Relaxed point defects in ZnFOH (Pnma)

Each is one defect in a periodic cell, named by the atoms that it adds and removes. Nearby atoms may have rearranged, and its site needn't be the most stable one. Unless it was free, the lattice is the bulk crystal's, which may come from another functional.

Zn in place of one F atom (F31H32O32Zn33, charge -1), loosely relaxed in r2SCAN+rVV10:
128
Lattice="0 6.2301 9.1623 0 6.2301 -9.1623 -10.2831 6.2301 0" pbc="T T T"
F -7.223 10.089 -8.187
O -9.749 11.683 -8.206
F -2.035 7.007 -7.901
O -4.6 8.546 -7.885
H -9.503 11.677 -7.264
Zn -6.544 11.645 -6.978
Zn -3.85 10.113 -6.861
Zn -3.818 6.999 -6.838
H -0.838 7.008 -6.53
O -5.758 10.11 -5.899
F -8.301 11.669 -5.9
O -0.561 7.008 -5.596
F -3.11 8.451 -5.58
H -5.943 7.004 -4.955
H -6.007 10.089 -4.96
Zn -8.974 10.108 -4.656
Zn -9.008 13.244 -4.667
Zn -1.339 5.441 -4.557
Zn -1.348 8.566 -4.551
H -4.331 8.572 -4.236
H -4.292 11.535 -4.165
F -7.181 7.007 -3.566
O -9.79 8.578 -3.593
F -7.201 10.107 -3.582
O -9.73 11.674 -3.626
O -9.737 14.802 -3.622
F -7.228 13.24 -3.549
O -4.598 5.457 -3.301
F -2.04 7.005 -3.319
O -4.605 8.574 -3.301
F -1.966 3.973 -3.198
F -1.97 10.039 -3.193
O -4.593 11.674 -3.245
H -9.479 11.69 -2.686
H -9.477 14.791 -2.685
H -9.567 8.62 -2.647
Zn -3.813 7.019 -2.26
Zn -6.449 8.573 -2.337
Zn -6.416 11.666 -2.344
Zn -3.797 3.927 -2.22
H -0.524 7.009 -2.175
Zn -3.804 10.103 -2.214
H -0.871 3.996 -1.879
H -0.875 10.019 -1.879
O -5.695 7.008 -1.307
F -8.268 8.576 -1.325
O -5.672 10.104 -1.287
F -8.175 11.632 -1.339
O -5.664 13.239 -1.303
F -8.177 14.861 -1.345
O -0.254 7.008 -1.242
F -3.103 5.476 -1.033
F -3.104 8.551 -1.036
F -3.079 11.702 -1.021
O -0.591 3.989 -0.943
O -0.588 10.026 -0.944
H -5.967 7.007 -0.372
H -5.894 13.236 -0.358
H -5.905 3.937 -0.344
H -5.925 10.09 -0.348
Zn -9.009 7.013 -0.099
Zn -9 10.139 -0.097
Zn -8.837 13.25 -0.141
Zn -8.994 16.357 -0.098
Zn -1.257 5.675 -0.006
Zn -1.256 8.343 0.004
Zn -1.335 2.371 0.059
Zn -1.333 11.637 0.065
H -4.341 11.675 0.343
H -4.34 14.789 0.34
H -4.402 5.561 0.418
H -4.412 8.465 0.406
F -7.243 7.005 0.952
O -9.751 8.573 0.959
F -7.231 10.157 0.973
O -9.61 11.72 0.966
F -7.127 13.238 0.98
O -9.602 14.773 0.965
F -2.051 3.849 1.322
O -4.731 5.398 1.318
O -4.726 8.599 1.315
F -2.048 10.165 1.328
O -4.603 11.685 1.28
Zn -2.098 7.016 1.903
H -9.501 8.573 1.9
H -9.298 11.645 1.886
H -9.289 14.84 1.885
Zn -6.541 8.593 2.172
Zn -6.461 11.681 2.219
Zn -6.454 14.792 2.219
Zn -3.855 10.111 2.303
H -0.836 3.872 2.626
H -0.029 7.006 2.601
H -0.832 10.137 2.626
Zn -4.095 6.981 2.845
O -5.955 7.003 3.33
F -8.298 8.575 3.26
O -5.762 10.126 3.259
F -8.245 11.705 3.32
O -5.706 13.234 3.265
F -8.236 14.766 3.32
O -0.429 7.007 3.489
O -0.536 3.88 3.556
O -0.526 10.131 3.553
F -3.107 11.783 3.582
F -3.144 4.835 3.903
F -3.132 9.162 3.896
H -6.014 10.142 4.199
H -6.256 7.007 4.26
Zn -8.982 10.129 4.509
Zn -1.351 5.411 4.579
Zn -1.341 8.602 4.582
Zn -8.952 13.238 4.642
H -4.323 11.683 4.925
H -4.294 8.711 4.993
F -7.202 10.139 5.584
O -9.795 11.669 5.567
F -2.021 7.008 5.746
O -4.594 8.587 5.915
H -9.573 11.626 6.513
Zn -6.414 8.584 6.828
Zn -6.44 11.671 6.819
Zn -3.805 7.015 6.897
H -0.816 7.006 7.212
F -8.262 11.679 7.833
O -5.663 10.145 7.877
F -3.079 8.55 8.137
O -0.58 7.007 8.156

Zn in place of one F atom (F31H32O32Zn33, charge -3), loosely relaxed in r2SCAN+rVV10:
128
Lattice="0 6.2301 9.1623 0 6.2301 -9.1623 -10.2831 6.2301 0" pbc="T T T"
H -4.271 8.626 -8.807
O -9.691 11.713 -8.192
F -7.162 10.163 -8.149
F -2.027 7.028 -7.891
O -4.575 8.601 -7.88
H -9.384 11.728 -7.269
Zn -3.8 7.019 -6.85
H -0.74 6.979 -6.596
O -5.689 10.09 -5.88
F -8.225 11.668 -5.89
O -0.5 6.978 -5.653
F -3.166 8.511 -5.52
H -5.944 10.082 -4.943
Zn -8.983 10.129 -4.668
Zn -8.995 13.228 -4.705
Zn -1.353 5.444 -4.554
Zn -1.332 8.54 -4.544
H -4.378 11.705 -4.255
H -4.333 5.552 -4.169
H -4.33 8.478 -4.178
F -7.224 7.011 -3.645
O -9.772 8.572 -3.608
F -7.229 10.136 -3.643
O -9.708 11.684 -3.572
O -9.73 14.777 -3.628
F -2.034 6.98 -3.531
F -7.305 13.232 -3.524
O -4.668 5.475 -3.256
O -4.671 8.553 -3.265
O -4.657 11.677 -3.316
F -2.026 3.928 -3.235
F -2.023 10.076 -3.234
H -9.545 8.58 -2.661
H -9.311 11.574 -2.686
H -9.595 14.708 -2.665
Zn -6.54 8.583 -2.399
Zn -6.497 11.7 -2.365
Zn -6.531 14.777 -2.361
Zn -3.873 10.146 -2.301
H -0.089 6.667 -2.2
Zn -4 7.008 -2.055
H -0.944 4.094 -1.74
H -0.947 9.926 -1.724
O -5.851 10.13 -1.359
O -5.91 7.013 -1.324
O -0.174 7.117 -1.344
F -8.316 8.583 -1.341
F -8.259 11.618 -1.295
O -5.746 13.238 -1.327
F -8.221 14.858 -1.25
F -3.083 11.947 -1.039
Zn -2.054 7.092 -0.912
O -0.588 3.951 -0.844
O -0.587 10.109 -0.838
F -3.325 4.504 -0.598
F -3.346 9.59 -0.56
H -6.11 7.016 -0.37
H -6.093 10.128 -0.416
H -5.987 13.237 -0.386
Zn -8.94 7.006 -0.082
Zn -8.981 16.352 -0.054
Zn -1.353 2.299 -0.027
Zn -8.984 10.123 -0.034
Zn -1.353 11.749 -0.025
Zn -9.057 13.249 -0.01
H -4.387 5.185 0.416
H -4.382 8.852 0.43
H -4.273 11.63 0.366
Zn -1.476 5.24 0.597
Zn -1.447 8.849 0.659
F -7.188 7.015 1.01
O -9.698 8.537 0.973
F -7.164 10.098 1.013
F -7.201 13.236 0.974
O -9.642 11.66 1.067
O -9.644 14.83 1.077
O -4.578 5.524 1.321
Zn -3.065 7.014 1.316
O -4.573 8.5 1.331
O -4.577 11.666 1.293
F -1.971 3.448 1.551
F -1.965 10.623 1.58
H -9.398 8.525 1.9
H -9.304 11.676 1.981
H -9.297 14.809 1.987
Zn -6.432 11.669 2.194
Zn -6.435 14.815 2.168
Zn -6.328 5.514 2.295
Zn -6.328 8.502 2.3
Zn -3.809 3.954 2.381
Zn -3.816 10.085 2.386
H -0.787 6.998 2.626
H -0.795 3.768 2.695
H -0.792 10.263 2.705
O -5.704 13.248 3.225
F -8.225 8.572 3.274
O -5.695 10.155 3.287
F -8.21 11.69 3.32
F -8.204 14.784 3.317
O -5.775 7.006 3.43
O -0.515 3.863 3.623
O -0.556 7.005 3.576
O -0.518 10.141 3.632
F -3.191 11.741 3.646
F -3.108 5.258 3.728
F -3.105 8.771 3.724
H -5.951 10.163 4.225
H -5.982 13.255 4.157
H -6.215 7.006 4.291
Zn -8.982 10.11 4.526
Zn -9.013 13.238 4.518
Zn -1.348 5.424 4.625
Zn -1.355 8.575 4.635
H -4.4 8.539 4.898
F -7.216 10.124 5.522
O -9.774 11.679 5.556
F -2.042 7.006 5.82
O -4.678 8.569 5.836
H -9.552 11.664 6.504
Zn -3.877 7.022 6.847
Zn -6.532 11.663 6.778
Zn -3.893 10.093 6.861
H -0.813 7.016 7.175
O -5.842 10.109 7.806
F -8.313 11.675 7.813
O -0.493 7.027 8.095
F -3.086 8.351 8.111
H -6.081 10.111 8.748

Zn in place of one F atom (F31H32O32Zn33, charge +2, atomic moments summing to 0.6 μB), loosely relaxed in r2SCAN+rVV10:
128
Lattice="0 6.2301 9.1623 0 6.2301 -9.1623 -10.2831 6.2301 0" pbc="T T T"
F -7.197 10.122 -8.172
O -9.737 11.675 -8.207
F -2.036 6.991 -7.871
O -4.597 8.538 -7.871
H -9.478 11.686 -7.268
Zn -6.501 11.677 -6.931
Zn -3.81 6.999 -6.811
Zn -3.872 10.091 -6.828
H -0.869 7.041 -6.493
O -5.689 10.137 -5.883
F -8.28 11.701 -5.892
O -0.593 7.062 -5.557
F -3.057 8.614 -5.571
H -5.92 7.006 -4.942
H -5.969 10.116 -4.95
Zn -8.992 13.256 -4.663
Zn -8.985 10.158 -4.645
Zn -1.332 5.452 -4.517
Zn -1.373 8.495 -4.418
H -4.369 8.625 -4.219
H -4.434 11.667 -4.216
F -7.215 7.027 -3.6
O -9.763 8.584 -3.601
F -7.209 10.145 -3.593
O -9.765 11.714 -3.6
F -7.235 13.242 -3.589
O -9.792 14.843 -3.617
F -2.075 3.906 -3.279
O -4.657 5.45 -3.336
O -4.628 8.597 -3.282
O -4.599 11.675 -3.262
F -2.061 6.964 -3.216
F -2.101 10.011 -3.234
H -9.485 8.575 -2.666
H -9.481 11.713 -2.668
H -9.498 14.847 -2.687
Zn -6.501 8.578 -2.365
Zn -6.493 11.691 -2.356
Zn -6.509 14.784 -2.372
Zn -3.916 7.016 -2.286
Zn -3.906 10.118 -2.152
Zn -3.871 13.251 -2.207
H -0.782 10.118 -1.954
H -0.791 3.869 -1.95
H -0.828 7.088 -1.885
O -5.739 7.017 -1.328
F -8.28 8.582 -1.32
O -5.743 10.128 -1.286
F -8.289 11.693 -1.296
O -5.726 13.239 -1.305
F -8.299 14.786 -1.313
O -0.574 3.928 -1
F -3.268 5.437 -1.042
F -3.094 8.528 -0.969
O -0.522 10.162 -1.021
F -3.081 11.676 -1.027
O -0.583 7.047 -0.937
H -5.989 7.018 -0.387
H -5.975 13.243 -0.364
H -6.006 10.125 -0.348
Zn -1.51 5.452 -0.226
Zn -8.966 7.014 -0.08
Zn -8.972 10.116 -0.084
Zn -8.941 13.246 -0.057
Zn -8.944 16.378 -0.114
Zn -1.333 2.321 0.034
Zn -1.289 8.661 0.01
Zn -1.316 11.7 0.053
H -4.349 5.48 0.403
H -4.303 8.514 0.377
H -4.326 11.671 0.355
H -4.335 14.781 0.353
F -7.191 7.011 0.988
O -9.748 8.571 0.962
F -7.191 10.126 1.015
F -7.18 13.235 1.02
O -9.734 14.795 1.013
O -9.565 11.676 1.097
F -2.075 3.786 1.309
O -4.564 8.532 1.316
F -2.028 10.067 1.269
O -4.564 11.663 1.298
O -4.576 5.464 1.35
H -9.447 8.557 1.889
H -8.976 11.643 1.888
H -9.273 14.944 1.866
Zn -0.987 5.682 2.186
Zn -6.48 8.568 2.221
Zn -6.39 11.68 2.231
Zn -6.441 14.788 2.228
Zn -3.811 10.112 2.349
Zn -3.927 7.015 2.434
H -0.24 7.785 2.659
H -0.822 10.157 2.654
H -0.91 3.523 2.774
O -5.745 7.004 3.301
F -8.287 8.589 3.271
O -5.673 10.099 3.272
F -8.187 11.697 3.328
O -5.657 13.247 3.283
F -8.242 14.84 3.263
O -0.45 7.166 3.389
O -0.572 4.083 3.501
F -2.935 5.513 3.553
F -3.06 8.513 3.556
O -0.564 10.135 3.592
F -3.082 11.672 3.571
H -6.035 7.018 4.232
H -5.943 10.108 4.207
Zn -8.977 10.139 4.496
Zn -8.954 13.278 4.531
Zn -1.33 8.601 4.676
H -4.394 8.518 4.906
H -4.403 11.681 4.887
Zn -1.436 5.364 4.952
O -9.827 11.713 5.519
F -7.24 10.123 5.564
F -2.064 7.028 5.824
O -4.642 8.53 5.845
H -9.546 11.722 6.457
Zn -3.909 10.104 6.845
Zn -6.497 11.683 6.791
H -0.809 7.052 7.212
O -5.74 10.111 7.821
F -8.296 11.703 7.802
O -0.555 7.026 8.149
F -3.112 8.57 8.125
H -5.971 10.103 8.767

Zn in place of one F atom (F31H32O32Zn33, charge -2, atomic moments summing to 0.7 μB), loosely relaxed in r2SCAN+rVV10:
128
Lattice="0 6.2301 9.1623 0 6.2301 -9.1623 -10.2831 6.2301 0" pbc="T T T"
H -4.277 8.611 -8.789
O -9.707 11.7 -8.177
F -7.167 10.157 -8.147
F -2.026 7.022 -7.866
O -4.579 8.602 -7.86
H -9.402 11.721 -7.252
Zn -3.809 7.018 -6.839
Zn -3.814 10.155 -6.735
H -0.715 6.982 -6.585
O -5.694 10.099 -5.877
F -8.215 11.672 -5.89
O -0.475 6.98 -5.642
F -3.142 8.509 -5.525
H -5.946 10.109 -4.939
Zn -8.985 10.14 -4.675
Zn -8.96 13.24 -4.696
Zn -1.335 5.445 -4.556
Zn -1.309 8.539 -4.549
H -4.367 5.538 -4.188
H -4.374 8.496 -4.205
H -4.36 11.725 -4.241
F -7.243 7.016 -3.658
O -9.771 8.578 -3.612
F -7.237 10.164 -3.63
O -9.69 11.696 -3.564
O -9.716 14.786 -3.618
F -1.991 6.985 -3.513
F -7.265 13.246 -3.524
O -4.704 5.455 -3.276
O -4.719 8.581 -3.297
O -4.634 11.685 -3.302
F -2.014 3.934 -3.235
F -2.015 10.072 -3.228
H -9.544 8.581 -2.665
H -9.289 11.563 -2.683
H -9.543 14.751 -2.662
Zn -6.586 8.61 -2.409
Zn -6.478 11.709 -2.355
Zn -3.869 10.138 -2.302
Zn -3.862 13.248 -2.276
Zn -6.495 14.791 -2.346
H -0.049 6.661 -2.19
Zn -4.131 7.024 -2.102
H -0.917 4.075 -1.749
H -0.938 9.931 -1.72
O -5.984 7.017 -1.344
O -0.213 7.023 -1.303
F -8.338 8.593 -1.333
O -5.814 10.127 -1.348
F -8.238 11.619 -1.265
O -5.734 13.246 -1.31
F -8.222 14.843 -1.235
Zn -2.117 7.099 -1.131
F -3.099 11.916 -0.996
O -0.581 3.963 -0.841
O -0.595 10.06 -0.817
F -3.189 4.635 -0.668
F -3.226 9.483 -0.622
H -6.169 7.02 -0.387
H -6.079 10.138 -0.412
H -5.975 13.243 -0.369
Zn -8.954 7.008 -0.069
Zn -1.347 2.31 0.01
Zn -8.983 10.119 -0.018
Zn -1.355 11.728 0.01
Zn -9.007 13.237 -0.022
Zn -8.982 16.343 -0.03
H -4.371 5.146 0.394
H -4.374 8.89 0.403
H -4.275 11.645 0.378
Zn -1.415 5.305 0.532
Zn -1.412 8.748 0.616
F -7.182 7.01 1.004
O -9.71 8.54 0.989
F -7.164 10.099 1.01
F -7.205 13.237 0.99
O -9.695 11.675 1.068
O -9.693 14.798 1.077
Zn -3.15 7.015 1.25
O -4.539 5.498 1.296
O -4.549 8.521 1.299
O -4.58 11.66 1.306
F -1.984 3.571 1.515
F -1.982 10.486 1.546
H -9.412 8.528 1.916
H -9.378 11.692 1.99
H -9.36 14.776 1.993
Zn -6.442 11.673 2.203
Zn -6.445 14.814 2.195
Zn -6.322 5.509 2.283
Zn -6.328 8.503 2.285
Zn -3.839 10.099 2.428
H -0.818 6.999 2.638
H -0.805 3.788 2.693
H -0.799 10.251 2.7
O -5.708 13.245 3.237
F -8.215 8.578 3.272
O -5.707 10.148 3.286
F -8.229 11.691 3.299
F -8.229 14.788 3.297
O -5.745 7.007 3.395
O -0.521 3.868 3.621
O -0.573 7.005 3.583
O -0.519 10.141 3.626
F -3.169 11.74 3.639
F -3.092 5.273 3.707
F -3.09 8.758 3.701
H -5.96 10.142 4.225
H -5.994 13.248 4.168
H -6.17 7.008 4.265
Zn -8.979 10.117 4.511
Zn -9.022 13.236 4.513
Zn -1.355 5.423 4.646
Zn -1.357 8.58 4.646
H -4.372 8.531 4.92
F -7.219 10.107 5.536
O -9.776 11.678 5.556
F -2.037 7.01 5.853
O -4.644 8.571 5.86
H -9.548 11.668 6.502
Zn -6.579 11.651 6.761
Zn -3.867 10.107 6.871
H -0.824 7.012 7.208
O -5.799 10.132 7.826
F -8.34 11.656 7.829
O -0.516 7.016 8.133
F -3.102 8.392 8.156
H -6.07 10.118 8.761

Zn in place of one O atom (F32H32O31Zn33, charge +2), relaxed in r2SCAN+rVV10:
128
Lattice="0 6.2301 9.1623 0 6.2301 -9.1623 -10.2831 6.2301 0" pbc="T T T"
F -7.19 10.107 -8.157
O -9.73 11.669 -8.182
F -2.023 7.009 -7.873
O -4.568 8.568 -7.854
H -9.468 11.672 -7.244
Zn -3.789 7.017 -6.814
Zn -3.836 10.132 -6.818
H -0.823 7.05 -6.524
O -5.681 10.131 -5.877
F -8.252 11.683 -5.891
O -0.549 7.059 -5.589
F -3.003 8.651 -5.595
H -5.875 7.018 -4.934
H -5.947 10.12 -4.94
Zn -8.949 10.13 -4.665
Zn -8.957 13.254 -4.682
Zn -1.296 5.459 -4.561
Zn -1.345 8.485 -4.45
H -4.357 8.628 -4.211
H -4.359 11.673 -4.199
O -9.777 14.849 -3.654
F -7.162 7.008 -3.57
O -9.774 8.563 -3.602
F -7.204 10.125 -3.575
O -9.74 11.696 -3.632
F -7.219 13.241 -3.583
F -2.059 3.937 -3.266
O -4.634 5.44 -3.306
F -2.042 6.955 -3.251
O -4.602 8.583 -3.271
O -4.575 11.666 -3.251
F -2.069 9.987 -3.241
H -9.507 8.557 -2.662
H -9.488 11.701 -2.692
H -9.513 14.865 -2.714
Zn -6.471 11.686 -2.367
Zn -3.871 6.999 -2.272
Zn -6.463 8.572 -2.342
Zn -3.87 13.242 -2.192
Zn -3.873 10.103 -2.143
H -0.773 3.859 -1.979
H -0.801 7.013 -1.908
H -0.793 10.068 -1.911
O -5.705 7.008 -1.307
F -8.269 8.534 -1.348
O -5.725 10.133 -1.279
F -8.266 11.669 -1.293
O -5.725 13.239 -1.304
F -8.29 14.8 -1.341
O -0.532 3.874 -1.035
F -3.218 5.436 -1.022
O -0.559 6.973 -0.964
F -3.089 8.521 -0.973
O -0.536 10.103 -0.976
F -3.067 11.679 -1.021
H -5.958 3.862 -0.367
H -5.953 7.019 -0.366
H -5.977 13.236 -0.363
H -5.984 10.146 -0.341
Zn -1.444 5.383 -0.191
Zn -8.96 10.079 -0.16
Zn -8.96 6.992 -0.06
Zn -8.93 13.26 -0.123
Zn -8.957 16.344 -0.058
Zn -1.323 2.314 0.045
Zn -1.308 8.564 0.069
Zn -1.298 11.668 0.07
H -4.366 5.467 0.389
H -4.314 8.538 0.384
H -4.319 11.682 0.359
H -4.316 14.802 0.368
O -9.735 8.589 0.95
F -7.189 7.028 0.997
F -7.238 10.173 1.024
F -7.181 13.235 1.016
O -9.738 14.754 0.991
O -9.607 11.71 1.074
F -2.022 3.939 1.24
O -4.597 5.459 1.335
F -1.966 6.803 1.331
O -4.577 8.554 1.321
F -2.025 10.077 1.296
O -4.555 11.678 1.303
H -8.883 11.503 1.702
H -9.449 8.597 1.881
H -9.44 14.794 1.919
Zn -6.474 5.456 2.231
Zn -6.467 8.58 2.22
Zn -6.373 11.702 2.24
Zn -6.438 14.795 2.235
Zn -3.868 7.008 2.391
Zn -3.802 10.114 2.353
Zn -0.484 6.109 2.509
H -0.958 3.816 2.684
H -0.819 10.07 2.658
O -5.713 7.019 3.292
F -8.27 8.608 3.264
O -5.663 10.117 3.274
F -8.195 11.726 3.332
O -5.63 13.26 3.287
F -8.247 14.761 3.309
O -0.537 4.233 3.465
F -2.999 5.499 3.603
F -3.006 8.506 3.565
O -0.544 10.085 3.594
F -3.067 11.679 3.571
H -0.387 7.186 3.671
H -5.984 7.022 4.227
H -5.928 10.124 4.211
Zn -8.95 10.147 4.492
Zn -8.886 13.265 4.617
Zn -1.355 8.651 4.726
Zn -1.448 5.346 4.945
H -4.375 8.515 4.924
H -4.38 11.666 4.917
O -9.804 11.712 5.549
F -7.216 10.13 5.57
F -2.038 7.04 5.807
O -4.615 8.535 5.865
H -9.516 11.689 6.485
Zn -6.487 8.568 6.795
Zn -6.475 11.667 6.838
Zn -3.883 10.104 6.887
H -0.784 7.018 7.229
F -8.286 11.674 7.826
O -5.713 10.101 7.853
F -3.089 8.563 8.132
O -0.545 6.999 8.169

Zn in place of one O atom (F32H32O31Zn33, charge +4), loosely relaxed in r2SCAN+rVV10:
128
Lattice="0 6.2301 9.1623 0 6.2301 -9.1623 -10.2831 6.2301 0" pbc="T T T"
O -9.715 11.681 -8.204
F -7.296 10.092 -8.13
F -1.997 7.039 -7.842
O -4.578 8.582 -7.845
H -9.442 11.68 -7.267
Zn -3.77 7.043 -6.791
Zn -3.909 10.147 -6.8
H -0.852 7.118 -6.478
O -5.747 10.147 -5.886
F -8.303 11.707 -5.905
F -3.039 8.645 -5.563
O -0.58 7.082 -5.542
H -6.022 10.125 -4.95
H -5.855 7.033 -4.91
Zn -8.994 10.143 -4.668
Zn -8.993 13.264 -4.689
Zn -1.322 5.477 -4.565
Zn -1.373 8.453 -4.328
H -4.35 8.647 -4.208
H -4.406 11.693 -4.2
O -9.846 8.483 -3.7
O -9.78 11.686 -3.657
F -7.09 7.006 -3.572
F -7.239 10.105 -3.608
F -7.261 13.316 -3.566
O -9.783 14.809 -3.524
O -4.613 5.456 -3.253
O -4.594 8.6 -3.267
F -2.094 3.989 -3.232
O -4.602 11.698 -3.249
F -2.012 6.944 -3.132
F -2.068 9.987 -3.12
H -9.647 8.45 -2.745
H -9.49 11.707 -2.73
H -9.519 14.751 -2.59
Zn -6.469 11.7 -2.403
Zn -6.417 5.493 -2.255
Zn -6.437 8.604 -2.345
Zn -3.902 3.896 -2.207
Zn -3.878 7.031 -2.248
Zn -3.878 13.252 -2.179
Zn -3.922 10.139 -2.144
H -1.019 3.982 -1.941
H -0.657 10.145 -1.945
H -0.863 6.996 -1.763
F -8.307 8.515 -1.463
F -8.294 11.703 -1.481
O -5.696 7.069 -1.259
O -5.756 10.163 -1.276
O -5.733 13.238 -1.285
F -8.301 14.848 -1.202
O -0.678 3.964 -1.023
O -0.417 10.188 -1.003
F -3.041 11.693 -1.027
F -3.241 5.497 -0.935
F -3.147 8.555 -0.945
O -0.609 7.045 -0.816
Zn -9.058 10.038 -0.479
H -5.926 3.855 -0.296
H -5.945 7.094 -0.318
H -5.998 10.184 -0.332
H -5.96 13.234 -0.338
Zn -8.871 13.246 -0.184
Zn -8.844 16.547 -0.209
Zn -1.369 8.736 -0.127
Zn -1.53 5.449 -0.033
Zn -8.97 7.057 -0.042
Zn -1.353 2.339 0.073
Zn -1.298 11.74 0.083
H -4.391 5.543 0.428
H -4.334 8.52 0.44
H -4.279 11.705 0.373
H -4.317 14.814 0.379
O -9.249 11.572 0.841
O -9.72 8.673 0.9
F -7.219 7.069 1.031
F -7.174 13.262 1.035
F -7.124 10.222 1.083
H -8.346 11.291 1.131
F -1.99 10.066 1.239
F -2.041 3.906 1.31
O -4.501 11.699 1.32
O -9.863 14.535 1.281
O -4.605 5.512 1.378
O -4.555 8.541 1.388
H -0.208 7.636 1.659
F -1.34 6.468 1.801
H -9.391 8.685 1.82
H -9.291 14.816 2.044
Zn -6.432 14.798 2.235
Zn -6.515 5.487 2.254
Zn -6.479 8.618 2.284
Zn -6.295 11.712 2.282
Zn -3.792 10.125 2.356
Zn -10.238 11.304 2.368
Zn -3.932 7.007 2.512
H -0.86 10.072 2.651
H -1.452 3.635 2.978
O -5.782 7.047 3.343
F -8.341 8.736 3.314
O -5.649 10.144 3.335
O -5.645 13.271 3.302
F -8.289 14.739 3.299
F -8.416 11.719 3.362
O -0.786 3.968 3.625
F -2.994 8.492 3.563
O -0.585 10.071 3.586
F -3.079 11.675 3.596
F -3.109 5.475 3.658
H -6.068 7.05 4.275
H -5.871 10.163 4.282
Zn -8.779 13.255 4.676
Zn -1.44 8.722 4.777
Zn -8.894 10.095 4.762
Zn -1.574 5.323 4.947
H -4.413 8.552 4.948
H -4.361 11.667 4.968
O -9.892 11.732 5.48
F -7.169 10.167 5.668
F -2.045 7.05 5.772
O -4.608 8.563 5.899
H -9.695 11.824 6.436
Zn -6.451 8.566 6.841
H -0.86 7.062 7.236
F -8.293 11.827 7.735
O -5.733 10.122 7.914
O -0.559 7.054 8.159
F -3.107 8.575 8.15

Zn in place of one O atom (F32H32O31Zn33, charge +3, atomic moments summing to 0.6 μB), loosely relaxed in r2SCAN+rVV10:
128
Lattice="0 6.2301 9.1623 0 6.2301 -9.1623 -10.2831 6.2301 0" pbc="T T T"
H -4.287 8.576 -8.79
O -9.751 11.67 -8.164
F -7.237 10.073 -8.118
F -2.013 7.01 -7.852
O -4.528 8.579 -7.846
H -9.473 11.675 -7.229
Zn -6.351 8.567 -6.917
Zn -6.479 11.681 -6.911
Zn -3.769 7.015 -6.795
H -0.827 7.032 -6.479
O -5.659 10.143 -5.867
F -8.269 11.665 -5.874
F -3.003 8.647 -5.593
O -0.562 7.038 -5.54
H -5.872 7.008 -4.927
H -5.945 10.124 -4.935
Zn -8.97 13.229 -4.651
Zn -8.977 10.134 -4.631
Zn -1.326 5.463 -4.496
Zn -1.341 8.506 -4.428
H -4.432 8.62 -4.265
H -4.415 11.726 -4.23
O -9.802 8.499 -3.666
F -7.184 6.987 -3.576
F -7.229 10.128 -3.582
O -9.759 11.674 -3.586
O -9.77 14.811 -3.587
F -7.239 13.253 -3.54
O -4.648 5.404 -3.32
O -4.663 8.578 -3.321
O -4.603 11.702 -3.277
F -2.06 3.931 -3.234
F -2.045 6.983 -3.2
F -2.075 10.003 -3.191
H -9.561 8.472 -2.717
H -9.479 11.657 -2.654
H -9.492 14.825 -2.653
Zn -6.489 11.688 -2.363
Zn -3.93 6.985 -2.342
Zn -6.515 8.566 -2.335
Zn -6.477 14.783 -2.322
Zn -3.948 10.12 -2.233
Zn -3.868 13.234 -2.165
H -0.775 3.875 -1.942
H -0.716 7.027 -1.868
H -0.682 10.084 -1.89
F -8.325 8.543 -1.351
O -5.738 7.005 -1.319
O -5.762 10.131 -1.297
F -8.29 11.666 -1.269
O -5.726 13.223 -1.275
F -8.306 14.8 -1.192
O -0.54 3.901 -0.996
F -3.213 5.474 -1.02
F -3.273 8.524 -1.034
F -3.068 11.645 -1.029
O -0.551 7.033 -0.903
O -0.516 10.069 -0.932
H -5.968 7.001 -0.373
H -6 10.155 -0.353
H -5.954 3.864 -0.334
H -5.968 13.221 -0.333
Zn -1.459 5.414 -0.164
Zn -1.559 8.581 -0.171
Zn -8.967 10.085 -0.112
Zn -8.918 13.213 -0.084
Zn -8.94 16.424 -0.082
Zn -8.978 7.019 -0.035
Zn -1.326 2.329 0.071
Zn -1.326 11.685 0.086
H -4.372 5.485 0.39
H -4.425 8.549 0.375
H -4.306 11.67 0.363
F -7.207 7.01 1.015
O -9.755 8.599 0.988
F -7.245 10.182 1.037
O -9.658 11.748 1.138
F -7.202 13.249 1.056
F -1.993 4.022 1.276
O -4.594 5.475 1.338
F -1.909 6.978 1.346
O -4.609 8.567 1.33
F -1.996 9.978 1.263
O -4.536 11.677 1.309
O -9.597 14.772 1.298
H -0.182 8.409 1.725
H -8.944 11.575 1.794
H -9.464 8.589 1.919
H -8.972 14.813 2.089
Zn -6.482 8.572 2.245
Zn -3.81 3.925 2.347
Zn -6.358 11.684 2.25
Zn -3.882 7.026 2.385
Zn -3.807 10.112 2.359
Zn -0.599 6.003 2.627
H -0.924 3.715 2.72
H -0.875 10.155 2.685
O -5.716 7.011 3.312
F -8.28 8.58 3.288
O -5.671 10.108 3.296
F -8.192 11.694 3.347
O -5.618 13.243 3.295
F -8.181 14.758 3.34
O -0.55 4.086 3.547
F -2.944 5.518 3.565
F -3.023 8.511 3.568
O -0.569 10.076 3.607
F -3.051 11.652 3.572
H -5.986 7.021 4.247
H -5.93 10.121 4.234
Zn -8.944 10.096 4.53
Zn -8.89 13.199 4.603
Zn -1.396 8.651 4.737
H -4.401 11.611 4.901
Zn -1.446 5.35 4.984
H -4.389 8.512 4.955
F -7.23 10.099 5.619
O -9.804 11.67 5.57
F -2.048 7.045 5.832
O -4.613 8.531 5.901
H -9.504 11.712 6.503
Zn -6.479 11.657 6.839
Zn -3.887 10.103 6.918
H -0.819 7.024 7.252
F -8.304 11.704 7.824
O -5.725 10.103 7.883
O -0.562 6.998 8.187
F -3.083 8.571 8.163
